Relaxed structures from a DFT study of MeSH adsorbed on hydroxylated monoclinic ZrO2(-111), with 4.5 bridging OH per nm²

They can include metastable forms and reference structures, such as a clean host or a free molecule. Learned potentials proposed many of the starting structures, and made any amorphous part.

A slab (CH16O78SZr36), relaxed in r2SCAN+rVV10 with the first 45 atoms held:
132
Lattice="11.9703 0 0 -4.9808 11.1149 0 0 0 31" pbc="T T F"
H 0.136 2.003 5.001
H 6.455 5.707 5.001
H 0.808 9.414 5
H 7.439 2.711 5.131
H 1.79 6.416 5.131
H -3.862 10.115 5.135
O -0.314 2.757 5.399
O 6.005 6.461 5.4
O 0.357 10.167 5.4
O 7.946 3.331 5.665
O 2.297 7.037 5.664
O -3.355 10.739 5.665
O 10.665 0.424 6.316
O 5.014 4.129 6.315
O -0.636 7.834 6.316
O 4.149 0.677 6.63
O 8.146 0.699 6.563
Zr 9.684 2.355 6.648
O -1.501 4.382 6.631
O 2.496 4.404 6.561
Zr 4.033 6.059 6.648
O -3.155 8.109 6.562
O 4.819 8.087 6.63
Zr -1.617 9.764 6.647
Zr 3.741 2.632 7.046
Zr -1.91 6.337 7.046
Zr 4.411 10.042 7.046
Zr 6.226 0.108 7.101
Zr 0.575 3.813 7.1
Zr 6.894 7.518 7.101
O 1.75 2.014 7.175
O 8.07 5.719 7.178
O 2.42 9.424 7.178
Zr 0.501 0.4 7.405
Zr 6.821 4.106 7.405
Zr 1.17 7.811 7.405
O 5.89 2.14 7.743
O 0.24 5.845 7.743
O 6.559 9.55 7.743
O -0.659 2.231 8.026
O 5.661 5.936 8.027
O 0.011 9.641 8.027
O 8.57 3.07 8.241
O 2.919 6.775 8.241
O -2.731 10.48 8.24
O 3.798 3.016 8.986
O -1.856 6.721 8.992
O 4.469 10.42 8.989
O 6.687 0.195 9.315
O 1.031 3.905 9.319
O 7.362 7.606 9.326
O 0.241 0.312 9.546
O 6.562 4.021 9.546
O 0.912 7.727 9.546
Zr 5.562 2.03 9.844
Zr 6.236 9.437 9.845
Zr -0.101 5.744 9.859
O 4.245 0.466 10.004
O -1.409 4.167 10.011
O 4.918 7.874 10.009
Zr -0.284 2.342 10.163
Zr 6.041 6.048 10.17
Zr 0.387 9.75 10.167
Zr 8.618 3.554 10.262
Zr 2.971 7.261 10.257
Zr -2.681 10.969 10.257
O 9.741 1.723 10.416
O 4.093 5.431 10.42
O -1.557 9.141 10.421
Zr 8.426 0.158 10.583
Zr 2.772 3.866 10.578
Zr -2.858 7.562 10.608
O 1.772 1.881 10.874
O 8.097 5.578 10.892
O 2.45 9.284 10.881
O 7.298 1.989 11.111
O 1.655 5.704 11.111
O -3.992 9.403 11.122
O 4.537 2.878 11.44
O 5.212 10.288 11.443
O -1.112 6.58 11.461
O -0.229 2.832 12.191
O 6.089 6.538 12.198
O 0.463 10.269 12.186
O 8.985 3.643 12.392
O 3.348 7.372 12.394
O -2.314 11.1 12.387
O 8.098 0.046 12.692
O 2.444 3.756 12.681
O -3.212 7.451 12.721
Zr 1.521 1.788 13.017
Zr 7.845 5.478 13.025
Zr 2.196 9.188 13.012
O 0.937 7.594 13.248
O 0.269 0.181 13.269
Zr 7.763 2.08 13.327
O 6.583 3.879 13.262
Zr 2.108 5.792 13.31
Zr -3.536 9.503 13.319
Zr 4.596 3.267 13.376
Zr -1.056 6.972 13.45
Zr 5.269 10.665 13.381
O -1.457 8.97 13.708
O 9.839 1.51 13.8
Zr -1.354 3.53 13.779
O 4.178 5.222 13.803
Zr 4.97 7.245 13.786
Zr -0.687 10.975 13.76
O 5.839 1.488 13.87
O 0.206 5.183 13.861
O 6.508 8.902 13.869
O 3.317 1.776 14.118
O -2.332 5.428 14.105
O 3.986 9.171 14.122
O 0.391 2.568 14.768
O 6.71 6.266 14.768
O 1.041 9.962 14.786
O 8.636 3.122 15.038
O 2.987 6.85 15.037
O -2.625 10.539 15.029
H 0.906 3.227 15.246
H 7.223 6.904 15.276
H 1.55 10.619 15.274
H 1.905 0.169 15.444
H 8.176 3.876 15.423
H 2.565 7.639 15.396
H 0.081 8.431 16.04
S -0.86 7.484 16.249
H 1.064 6.025 16.472
C 0.158 6.212 17.045
H -0.451 5.309 17.067
H 0.4 6.505 18.065

A slab (CH16O78SZr36), relaxed in r2SCAN+rVV10 with the first 45 atoms held:
132
Lattice="11.9703 0 0 -4.9808 11.1149 0 0 0 31" pbc="T T F"
H 0.136 2.003 5.001
H 6.455 5.707 5.001
H 0.808 9.414 5
H 7.439 2.711 5.131
H 1.79 6.416 5.131
H -3.862 10.115 5.135
O -0.314 2.757 5.399
O 6.005 6.461 5.4
O 0.357 10.167 5.4
O 7.946 3.331 5.665
O 2.297 7.037 5.664
O -3.355 10.739 5.665
O 10.665 0.424 6.316
O 5.014 4.129 6.315
O -0.636 7.834 6.316
O 4.149 0.677 6.63
O 8.146 0.699 6.563
Zr 9.684 2.355 6.648
O -1.501 4.382 6.631
O 2.496 4.404 6.561
Zr 4.033 6.059 6.648
O -3.155 8.109 6.562
O 4.819 8.087 6.63
Zr -1.617 9.764 6.647
Zr 3.741 2.632 7.046
Zr -1.91 6.337 7.046
Zr 4.411 10.042 7.046
Zr 6.226 0.108 7.101
Zr 0.575 3.813 7.1
Zr 6.894 7.518 7.101
O 1.75 2.014 7.175
O 8.07 5.719 7.178
O 2.42 9.424 7.178
Zr 0.501 0.4 7.405
Zr 6.821 4.106 7.405
Zr 1.17 7.811 7.405
O 5.89 2.14 7.743
O 0.24 5.845 7.743
O 6.559 9.55 7.743
O -0.659 2.231 8.026
O 5.661 5.936 8.027
O 0.011 9.641 8.027
O 8.57 3.07 8.241
O 2.919 6.775 8.241
O -2.731 10.48 8.24
O 3.799 3.01 8.989
O -1.852 6.721 8.986
O 4.465 10.427 8.992
O 6.692 0.197 9.326
O 1.037 3.899 9.314
O 7.351 7.61 9.319
O 0.242 0.317 9.546
O 6.561 4.017 9.546
O 0.912 7.726 9.546
Zr 5.567 2.027 9.845
Zr -0.088 5.734 9.843
Zr 6.219 9.449 9.86
O 4.249 0.464 10.009
O -1.405 4.171 10.004
O 4.911 7.872 10.011
Zr -0.283 2.341 10.167
Zr 6.036 6.047 10.164
Zr 0.391 9.753 10.17
Zr 8.62 3.559 10.258
Zr 2.967 7.259 10.262
Zr -2.679 10.966 10.257
O 9.744 1.731 10.422
O 4.091 5.428 10.416
O -1.557 9.137 10.419
Zr 8.442 0.152 10.608
Zr 2.776 3.863 10.583
Zr -2.878 7.571 10.578
O 1.78 1.874 10.881
O 8.092 5.586 10.875
O 2.446 9.283 10.892
O 7.308 1.994 11.122
O 1.648 5.694 11.11
O -3.995 9.41 11.11
O 4.542 2.879 11.442
O -1.113 6.583 11.44
O 5.208 10.285 11.461
O -0.207 2.859 12.186
O 6.091 6.537 12.191
O 0.439 10.244 12.197
O 8.987 3.69 12.387
O 3.335 7.349 12.392
O -2.302 11.077 12.394
O 8.089 0.042 12.722
O 2.447 3.751 12.692
O -3.206 7.462 12.681
Zr 1.526 1.779 13.012
Zr 7.841 5.494 13.018
Zr 2.195 9.183 13.025
O 0.267 0.184 13.248
Zr 7.765 2.094 13.319
O 6.588 3.887 13.27
Zr 2.114 5.785 13.327
O 0.933 7.584 13.262
Zr -3.541 9.498 13.31
Zr 4.599 3.256 13.381
Zr -1.054 6.972 13.376
Zr 5.264 10.678 13.449
O 9.844 1.561 13.71
Zr -1.356 3.565 13.76
O 4.189 5.216 13.799
Zr 4.966 7.236 13.778
O -1.471 8.928 13.803
Zr -0.679 10.95 13.786
O 5.839 1.493 13.869
O 0.189 5.193 13.87
O 6.526 8.887 13.861
O 3.316 1.761 14.122
O -2.333 5.482 14.118
O 3.988 9.135 14.105
O 0.372 2.553 14.784
O 6.71 6.274 14.769
O 1.06 9.972 14.768
O 8.674 3.131 15.029
O 2.986 6.827 15.038
O -2.662 10.555 15.037
H 7.225 6.935 15.245
H 0.881 3.209 15.274
H 1.573 10.61 15.275
H 1.898 0.23 15.395
H 8.223 3.876 15.444
H 2.526 7.581 15.423
H 11.41 0.997 16.046
S 10.454 0.064 16.253
H 7.377 9.693 16.463
C 6.474 9.886 17.038
H 5.853 8.991 17.051
H 6.719 10.167 18.06

A slab (CH16O78SZr36), relaxed in r2SCAN+rVV10 with the first 45 atoms held:
132
Lattice="11.9703 0 0 -4.9808 11.1149 0 0 0 31" pbc="T T F"
H 0.136 2.003 5.001
H 6.455 5.707 5.001
H 0.808 9.414 5
H 7.439 2.711 5.131
H 1.79 6.416 5.131
H -3.862 10.115 5.135
O -0.314 2.757 5.399
O 6.005 6.461 5.4
O 0.357 10.167 5.4
O 7.946 3.331 5.665
O 2.297 7.037 5.664
O -3.355 10.739 5.665
O 10.665 0.424 6.316
O 5.014 4.129 6.315
O -0.636 7.834 6.316
O 4.149 0.677 6.63
O 8.146 0.699 6.563
Zr 9.684 2.355 6.648
O -1.501 4.382 6.631
O 2.496 4.404 6.561
Zr 4.033 6.059 6.648
O -3.155 8.109 6.562
O 4.819 8.087 6.63
Zr -1.617 9.764 6.647
Zr 3.741 2.632 7.046
Zr -1.91 6.337 7.046
Zr 4.411 10.042 7.046
Zr 6.226 0.108 7.101
Zr 0.575 3.813 7.1
Zr 6.894 7.518 7.101
O 1.75 2.014 7.175
O 8.07 5.719 7.178
O 2.42 9.424 7.178
Zr 0.501 0.4 7.405
Zr 6.821 4.106 7.405
Zr 1.17 7.811 7.405
O 5.89 2.14 7.743
O 0.24 5.845 7.743
O 6.559 9.55 7.743
O -0.659 2.231 8.026
O 5.661 5.936 8.027
O 0.011 9.641 8.027
O 8.57 3.07 8.241
O 2.919 6.775 8.241
O -2.731 10.48 8.24
O 3.797 3.009 8.989
O -1.851 6.719 8.986
O 4.465 10.425 8.992
O 6.691 0.196 9.324
O 1.037 3.899 9.316
O 7.351 7.609 9.319
O 0.242 0.318 9.545
O 6.561 4.016 9.546
O 0.913 7.725 9.546
Zr 5.565 2.027 9.844
Zr -0.086 5.735 9.843
Zr 6.22 9.449 9.86
O 4.248 0.464 10.01
O -1.404 4.17 10.007
O 4.913 7.872 10.015
Zr -0.283 2.34 10.167
Zr 6.037 6.046 10.165
Zr 0.391 9.752 10.17
Zr 8.62 3.56 10.256
Zr 2.968 7.259 10.263
Zr -2.68 10.966 10.257
O 9.743 1.732 10.421
O 4.09 5.428 10.416
O -1.556 9.136 10.418
Zr 8.442 0.152 10.605
Zr 2.776 3.862 10.586
Zr -2.877 7.571 10.578
O 1.777 1.873 10.885
O 8.095 5.585 10.873
O 2.446 9.283 10.892
O 7.307 1.993 11.12
O 1.65 5.697 11.113
O -3.995 9.409 11.108
O 4.54 2.876 11.443
O -1.109 6.584 11.439
O 5.209 10.293 11.46
O -0.215 2.849 12.191
O 6.089 6.523 12.191
O 0.439 10.244 12.197
O 8.988 3.686 12.388
O 3.34 7.358 12.396
O -2.309 11.074 12.392
O 8.087 0.043 12.716
O 2.443 3.749 12.693
O -3.204 7.457 12.679
Zr 1.525 1.775 13.017
Zr 7.84 5.493 13.016
Zr 2.194 9.187 13.027
O 0.266 0.181 13.266
Zr 7.759 2.093 13.309
O 6.585 3.884 13.256
Zr 2.117 5.786 13.329
O 0.937 7.586 13.273
Zr -3.545 9.492 13.313
Zr 4.598 3.256 13.381
Zr -1.052 6.968 13.375
Zr 5.263 10.676 13.45
O 9.826 1.556 13.741
Zr -1.357 3.563 13.76
O 4.188 5.214 13.795
Zr 4.97 7.244 13.78
O -1.466 8.924 13.79
O 6.513 8.865 13.8
Zr -0.688 10.945 13.787
O 5.842 1.493 13.88
O 0.19 5.191 13.866
O 3.316 1.758 14.12
O -2.331 5.478 14.117
O 3.982 9.152 14.126
O 0.365 2.557 14.79
O 6.71 6.265 14.765
O 1.06 9.984 14.772
O 8.648 3.143 15.039
O 2.995 6.827 15.038
O -2.652 10.541 15.029
H 1.56 10.674 15.222
H 0.877 3.21 15.279
H 7.221 6.896 15.284
H 1.898 0.188 15.432
H 8.192 3.896 15.432
H 2.538 7.582 15.425
H 11.392 1.038 16.012
H 8.892 1.243 16.334
S 5.861 10.94 16.253
H 3.587 10.663 16.828
C 9.25 0.394 16.916
H 9.351 0.667 17.964

A slab (CH16O78SZr36), relaxed in r2SCAN+rVV10 with the first 45 atoms held:
132
Lattice="11.9703 0 0 -4.9808 11.1149 0 0 0 31" pbc="T T F"
H 0.136 2.003 5.001
H 6.455 5.707 5.001
H 0.808 9.414 5
H 7.439 2.711 5.131
H 1.79 6.416 5.131
H -3.862 10.115 5.135
O -0.314 2.757 5.399
O 6.005 6.461 5.4
O 0.357 10.167 5.4
O 7.946 3.331 5.665
O 2.297 7.037 5.664
O -3.355 10.739 5.665
O 10.665 0.424 6.316
O 5.014 4.129 6.315
O -0.636 7.834 6.316
O 4.149 0.677 6.63
O 8.146 0.699 6.563
Zr 9.684 2.355 6.648
O -1.501 4.382 6.631
O 2.496 4.404 6.561
Zr 4.033 6.059 6.648
O -3.155 8.109 6.562
O 4.819 8.087 6.63
Zr -1.617 9.764 6.647
Zr 3.741 2.632 7.046
Zr -1.91 6.337 7.046
Zr 4.411 10.042 7.046
Zr 6.226 0.108 7.101
Zr 0.575 3.813 7.1
Zr 6.894 7.518 7.101
O 1.75 2.014 7.175
O 8.07 5.719 7.178
O 2.42 9.424 7.178
Zr 0.501 0.4 7.405
Zr 6.821 4.106 7.405
Zr 1.17 7.811 7.405
O 5.89 2.14 7.743
O 0.24 5.845 7.743
O 6.559 9.55 7.743
O -0.659 2.231 8.026
O 5.661 5.936 8.027
O 0.011 9.641 8.027
O 8.57 3.07 8.241
O 2.919 6.775 8.241
O -2.731 10.48 8.24
O 3.796 3.014 8.987
O -1.852 6.719 8.989
O 4.467 10.422 8.989
O 6.685 0.194 9.316
O 1.034 3.902 9.317
O 7.356 7.608 9.319
O 0.242 0.313 9.546
O 6.56 4.019 9.546
O 0.911 7.726 9.546
Zr 5.561 2.03 9.843
Zr -0.089 5.737 9.846
Zr 6.231 9.44 9.846
O 4.245 0.463 10.011
O -1.405 4.17 10.012
O 4.916 7.874 10.01
Zr -0.285 2.34 10.167
Zr 6.037 6.046 10.171
Zr 0.387 9.749 10.168
Zr 8.617 3.557 10.263
Zr 2.97 7.262 10.264
Zr -2.681 10.966 10.263
O 9.742 1.725 10.417
O 4.092 5.431 10.421
O -1.558 9.137 10.421
Zr 8.424 0.159 10.585
Zr 2.773 3.867 10.584
Zr -2.875 7.568 10.588
O 1.775 1.876 10.882
O 8.096 5.581 10.884
O 2.447 9.284 10.886
O 7.3 1.99 11.108
O 1.651 5.703 11.112
O -3.998 9.404 11.12
O 4.534 2.878 11.438
O -1.107 6.589 11.446
O 5.211 10.295 11.441
O -0.226 2.834 12.193
O 6.091 6.545 12.194
O 0.453 10.255 12.192
O 8.994 3.65 12.39
O 3.346 7.37 12.4
O -2.31 11.075 12.399
O 8.097 0.048 12.691
O 2.442 3.76 12.687
O -3.201 7.458 12.69
Zr 1.526 1.784 13.02
Zr 7.842 5.485 13.027
Zr 2.202 9.188 13.026
O 6.586 3.876 13.235
O 0.275 0.177 13.275
Zr 7.766 2.084 13.324
Zr 2.117 5.796 13.329
O 0.934 7.594 13.263
Zr -3.535 9.487 13.332
Zr 4.599 3.269 13.374
Zr -1.056 6.969 13.387
Zr 5.272 10.67 13.38
O 9.84 1.516 13.801
Zr -1.352 3.535 13.781
O 4.188 5.222 13.796
Zr 4.985 7.246 13.798
O -1.462 8.946 13.784
Zr -0.669 10.969 13.769
O 5.843 1.492 13.867
O 0.195 5.203 13.877
O 6.508 8.906 13.852
O 3.325 1.772 14.11
O -2.322 5.451 14.098
O 3.995 9.175 14.123
O 6.719 6.262 14.744
O 0.397 2.57 14.763
O 1.051 9.968 14.771
O 8.638 3.141 15.028
O 3.002 6.846 15.035
O -2.627 10.587 15.056
H 0.905 3.215 15.266
H 7.295 6.814 15.303
H 1.562 10.593 15.297
H 1.913 0.245 15.429
H 8.181 3.89 15.427
H 2.555 7.601 15.433
H -0.762 8.037 15.978
H -1.241 6.329 16.277
H -2.87 9.117 16.287
C -1.295 7.354 16.644
S -3.046 7.844 16.729
H -0.837 7.403 17.63

A slab (CH16O78SZr36), relaxed in r2SCAN+rVV10 with the first 45 atoms held:
132
Lattice="11.9703 0 0 -4.9808 11.1149 0 0 0 31" pbc="T T F"
H 0.136 2.003 5.001
H 6.455 5.707 5.001
H 0.808 9.414 5
H 7.439 2.711 5.131
H 1.79 6.416 5.131
H -3.862 10.115 5.135
O -0.314 2.757 5.399
O 6.005 6.461 5.4
O 0.357 10.167 5.4
O 7.946 3.331 5.665
O 2.297 7.037 5.664
O -3.355 10.739 5.665
O 10.665 0.424 6.316
O 5.014 4.129 6.315
O -0.636 7.834 6.316
O 4.149 0.677 6.63
O 8.146 0.699 6.563
Zr 9.684 2.355 6.648
O -1.501 4.382 6.631
O 2.496 4.404 6.561
Zr 4.033 6.059 6.648
O -3.155 8.109 6.562
O 4.819 8.087 6.63
Zr -1.617 9.764 6.647
Zr 3.741 2.632 7.046
Zr -1.91 6.337 7.046
Zr 4.411 10.042 7.046
Zr 6.226 0.108 7.101
Zr 0.575 3.813 7.1
Zr 6.894 7.518 7.101
O 1.75 2.014 7.175
O 8.07 5.719 7.178
O 2.42 9.424 7.178
Zr 0.501 0.4 7.405
Zr 6.821 4.106 7.405
Zr 1.17 7.811 7.405
O 5.89 2.14 7.743
O 0.24 5.845 7.743
O 6.559 9.55 7.743
O -0.659 2.231 8.026
O 5.661 5.936 8.027
O 0.011 9.641 8.027
O 8.57 3.07 8.241
O 2.919 6.775 8.241
O -2.731 10.48 8.24
O 3.8 3.016 8.98
O -1.863 6.698 8.994
O 4.472 10.421 8.987
O 6.685 0.191 9.309
O 1.023 3.906 9.317
O 7.357 7.596 9.327
O 0.238 0.311 9.547
O 6.57 4.022 9.545
O 0.908 7.723 9.542
Zr 5.558 2.029 9.835
Zr -0.094 5.74 9.847
Zr 6.233 9.441 9.855
O 4.25 0.463 10.021
O 4.921 7.877 10.02
O -1.405 4.166 10.061
Zr -0.274 2.335 10.178
Zr 6.04 6.041 10.178
Zr 0.384 9.744 10.168
Zr 8.623 3.549 10.282
Zr 2.97 7.266 10.256
Zr -2.682 10.96 10.254
O 9.739 1.727 10.435
O 4.091 5.44 10.408
O -1.567 9.129 10.403
Zr 8.426 0.149 10.564
Zr 2.774 3.873 10.569
Zr -2.878 7.563 10.6
O 1.803 1.873 10.846
O 8.098 5.555 10.921
O 2.448 9.285 10.876
O 7.295 1.991 11.1
O 1.654 5.71 11.105
O -4.002 9.402 11.116
O 4.558 2.922 11.415
O -1.106 6.608 11.445
O 5.209 10.306 11.45
O -0.204 2.77 12.2
O 6.082 6.516 12.21
O 0.431 10.192 12.191
O 3.34 7.374 12.393
O -2.311 11.063 12.387
O 8.949 3.624 12.511
O 8.094 0.044 12.664
O 2.451 3.752 12.658
O -3.221 7.456 12.698
Zr 1.55 1.765 12.998
Zr 2.181 9.181 13.024
Zr 7.823 5.471 13.065
O 0.247 0.177 13.247
Zr 7.723 2.018 13.291
Zr 2.137 5.796 13.314
O 0.938 7.586 13.294
Zr -3.56 9.494 13.331
Zr 4.578 3.256 13.357
O 6.59 3.852 13.408
Zr -1.065 6.972 13.389
Zr 5.249 10.718 13.395
O 5.756 1.439 13.7
Zr -1.235 3.604 13.829
O 0.196 5.201 13.796
O 4.176 5.225 13.78
Zr 4.967 7.272 13.797
O -1.478 8.921 13.803
Zr -0.693 10.95 13.776
O 9.729 1.572 13.942
O 6.482 8.925 13.862
O 3.318 1.773 14.127
O -2.341 5.463 14.113
O 3.985 9.202 14.111
O 0.516 2.545 14.691
O 6.683 6.299 14.774
O 1.069 10.006 14.758
O 3.028 6.862 15.025
O -2.673 10.561 15.019
H 1.593 10.624 15.28
H 1.853 0.202 15.407
H 0.931 3.005 15.423
H 7.198 6.835 15.385
H 2.574 7.608 15.433
O 7.675 2.189 15.548
H 6.894 2.634 15.895
H 8.49 2.721 15.9
H 10.638 1.273 16.389
S 10.123 3.642 16.391
C 10.721 2.082 17.116
H -0.208 2.177 17.423
H 10.123 1.845 17.995
